Relaxed point defects in Ba3Sn2S7 (P21/c)

Each is one defect in a periodic cell, named by the atoms that it adds and removes. Nearby atoms may have rearranged, and its site needn't be the most stable one. Unless it was free, the lattice is the bulk crystal's, which may come from another functional.

K in place of one Ba atom (Ba23KS56Sn16, atomic moments summing to 0.6 μB), relaxed in r2SCAN+rVV10:
96
Lattice="11.0814 -6.7697 -0.0135 11.0814 6.7697 -0.0135 -3.52 0 18.4114" pbc="T T T"
Sn 3.444 -1.472 0.104
Sn 14.343 -1.396 0.072
S 20.096 -0.72 0.095
S 9.098 -0.693 0.236
S 2.281 0.629 0.245
S 5.489 -2.026 1.049
S 16.42 -1.564 1.144
S 12.804 3.859 1.093
S 12.764 -2.835 1.241
K 10.712 -5.138 1.965
Ba 10.861 1.453 1.97
Ba 15.602 1.739 2.001
Ba 4.631 2.073 2.109
S 7.666 -4.71 2.205
S 7.789 2.252 2.152
Ba 19.033 -1.366 2.996
Ba 7.875 -1.591 3.062
S 2.141 0.307 3.141
Sn 12.877 4.714 3.426
Sn 12.821 -2.02 3.619
S 13.216 0.306 3.574
S 10.774 3.862 4.147
S 10.724 -2.927 4.287
S 14.715 3.659 4.449
S 14.631 -3.175 4.608
S 5.681 0.189 4.584
S 16.802 0.206 4.691
S 9.616 0.482 4.95
S 9.644 -6.328 5.077
Sn 7.484 1.397 5.531
S 7.147 3.728 5.561
S 7.178 -3.075 5.702
Sn 18.608 1.365 5.666
Ba 12.496 -4.963 6.063
Ba 12.58 1.964 6.126
S 1.596 -1.296 6.961
S 12.678 -1.113 7.042
Ba 9.569 -1.839 7.21
Ba 4.816 -1.518 7.165
Ba 15.871 -1.523 7.173
Ba 9.514 4.84 7.214
S 7.588 0.574 7.913
S 18.697 0.56 8.038
S 3.957 1.844 8.04
S 15.085 1.884 8.035
S 11.372 -4.056 8.94
S 11.344 2.692 8.991
Sn 6.025 2.011 9.115
Sn 6.046 -4.704 9.165
Sn 12.548 -1.995 9.235
Sn 12.551 4.744 9.215
S 7.26 -2.662 9.414
S 7.22 4.064 9.37
S 14.607 -1.859 10.328
S 3.534 -1.842 10.301
S 10.948 -0.578 10.433
S -0.088 -0.534 10.385
Ba 9.048 -4.86 11.166
Ba 13.788 1.533 11.178
Ba 2.71 1.573 11.184
Ba 9.036 1.896 11.181
S 5.911 1.229 11.362
S 16.989 1.252 11.381
Ba 6.034 4.897 12.233
Ba 6.026 -1.874 12.251
S 11.434 3.096 12.71
S 11.422 -3.708 12.756
Sn 11.104 -1.368 12.817
Sn 0.052 -1.337 12.762
S 9.035 6.363 13.427
S 9.018 -0.399 13.475
S 1.896 -0.198 13.702
S 12.939 -0.197 13.721
S 3.898 -3.627 13.825
S 3.896 3.16 13.867
S 7.857 -3.808 14.163
S 7.851 2.991 14.173
Sn 5.742 -4.748 14.787
S 16.57 -0.318 14.83
Sn 5.744 2.023 14.792
S 5.466 -0.313 14.879
Ba -0.212 1.48 15.388
Ba 10.852 1.57 15.355
S 10.948 4.785 16.184
S 10.972 -2.224 16.253
Ba 3.116 -1.88 16.345
Ba 14.177 -1.775 16.371
Ba 7.845 -1.51 16.433
Ba 7.824 5.271 16.482
S 5.831 -3.901 17.143
S 13.365 1.412 17.22
S 5.824 2.839 17.154
S 2.218 1.266 17.396
S 9.651 0.666 18.188
Sn 15.426 1.356 18.349
Sn 4.343 1.33 18.375
